Relaxed crystal structures

Li3TeI (P21/m), relaxed in r2SCAN+rVV10:
{"group": "P2_1/m", "cell": {"a": 7.748, "b": 4.563, "c": 7.968, "beta": 106.56}, "sites": [["Li", "2e", 0.1081, 0.25, 0.1306], ["Li", "2e", 0.3686, 0.25, 0.8877], ["Li", "2e", 0.6334, 0.25, 0.622], ["Te", "2e", 0.7435, 0.25, 0.9762], ["I", "2e", 0.2529, 0.25, 0.5116]]}

Tl5Te2I (I4/mcm), relaxed in r2SCAN+rVV10:
{"group": "I4/mcm", "cell": {"a": 9.049, "c": 13.408}, "sites": [["Tl", "16l", 0.1443, 0.6443, 0.1494], ["Tl", "4c", 0, 0, 0], ["Te", "8h", 0.3409, 0.8409, 0], ["I", "4a", 0, 0, 0.25]]}

NaTl4Te2I (I4/mcm), relaxed in r2SCAN+rVV10:
{"group": "I4/mcm", "cell": {"a": 8.967, "c": 12.991}, "sites": [["Tl", "16l", 0.1423, 0.6423, 0.1532], ["Na", "4c", 0, 0, 0], ["Te", "8h", 0.3364, 0.8364, 0], ["I", "4a", 0, 0, 0.25]]}

SbTeI (P63mc), relaxed in r2SCAN+rVV10:
{"group": "P6_3mc", "cell": {"a": 4.254, "c": 13.941}, "sites": [["Sb", "2b", "1/3", "2/3", 0], ["Te", "2b", "1/3", "2/3", 0.3798], ["I", "2a", 0, 0, 0.149]]}

BiTeI (C2/m), relaxed in r2SCAN+rVV10:
{"group": "C2/m", "cell": {"a": 13.958, "b": 4.297, "c": 9.403, "beta": 127.39}, "sites": [["Bi", "4i", 0.3623, 0, 0.2447], ["Te", "4i", 0.3298, 0, 0.9056], ["I", "4i", 0.08, 0, 0.3713]]}

BiAs2Te3I3 (P31m), relaxed in r2SCAN:
{"group": "P31m", "cell": {"a": 7.259, "c": 7.201}, "sites": [["Bi", "1a", 0, 0, 0], ["As", "2b", "1/3", "2/3", 0.9536], ["Te", "3c", 0.3667, 0, 0.748], ["I", "3c", 0.6642, 0, 0.2544]]}

BiAs2Te3I3 (P31m), relaxed in r2SCAN+rVV10:
{"group": "P31m", "cell": {"a": 7.197, "c": 6.936}, "sites": [["Bi", "1a", 0, 0, 0], ["As", "2b", "1/3", "2/3", 0.9578], ["Te", "3c", 0.3635, 0, 0.7421], ["I", "3c", 0.6616, 0, 0.268]]}

BiAs2Te3I3 (C2/m), relaxed in r2SCAN+rVV10:
{"group": "C2/m", "cell": {"a": 7.2, "b": 12.49, "c": 16.06, "beta": 106.34}, "sites": [["Bi", "4g", 0, 0.3333, 0], ["As", "8j", 1.0252, 0.1647, 0.3017], ["Te", "4i", 0.201, 0, 0.3943], ["Te", "8j", 0.7637, 0.1865, 0.3874], ["I", "4i", 0.7442, 0, 0.1236], ["I", "8j", 0.2371, 0.1601, 0.1208]]}

BiAs2Te3I3 (R3), relaxed in r2SCAN+rVV10:
{"group": "R3", "cell": {"a": 7.188, "c": 20.764}, "sites": [["Bi", "3a", 0, 0, 0], ["As", "3a", 0, 0, 0.3186], ["As", "3a", 0, 0, 0.6533], ["Te", "9b", 0.3608, -0.0002, 0.9138], ["I", "9b", 0.6584, 0.0037, 0.089]]}

BiAs2Te3I3 (C2/m), relaxed in r2SCAN+rVV10:
{"group": "C2/m", "cell": {"a": 13.721, "b": 12.398, "c": 9.189, "beta": 128.67}, "sites": [["Bi", "4i", 0.3709, 0, 0.2551], ["As", "8j", 0.3591, 0.336, 0.2275], ["Te", "4i", 0.3089, 0, 0.8841], ["Te", "8j", 0.326, 0.3206, 0.912], ["I", "4i", 0.0658, 0, 0.3414], ["I", "8j", 0.0847, 0.3328, 0.3735]]}
